Relaxed crystal structures

SrPbTi2O6 (Amm2), relaxed in r2SCAN:
{"group": "Amm2", "cell": {"a": 3.898, "b": 7.788, "c": 8.167}, "sites": [["Sr", "2a", 0, 0, 0], ["Pb", "2a", 0, 0, 0.4799], ["Ti", "4e", 0.5, 0.2538, 0.2508], ["O", "2b", 0.5, 0, 0.2912], ["O", "2b", 0.5, 0, 0.7766], ["O", "4d", 0, 0.2434, 0.2827], ["O", "4e", 0.5, 0.2338, 0.0321]]}

SrPbTi2O6 (P4/mmm), relaxed in r2SCAN:
{"group": "P4/mmm", "cell": {"a": 5.544, "c": 3.923}, "sites": [["Sr", "1a", 0, 0, 0], ["Pb", "1c", 0.5, 0.5, 0], ["Ti", "2e", 0, 0.5, 0.5], ["O", "2f", 0, 0.5, 0], ["O", "4k", 0.2472, 0.2472, 0.5]]}

SrPbTi2O6 (Amm2), relaxed in HSEsol:
{"group": "Amm2", "cell": {"a": 3.864, "b": 7.723, "c": 7.976}, "sites": [["Sr", "2a", 0, 0, 0], ["Pb", "2a", 0, 0, 0.4803], ["Ti", "4e", 0.5, 0.2538, 0.2499], ["O", "2b", 0.5, 0, 0.285], ["O", "2b", 0.5, 0, 0.7731], ["O", "4d", 0, 0.2433, 0.2777], ["O", "4e", 0.5, 0.236, 0.026]]}
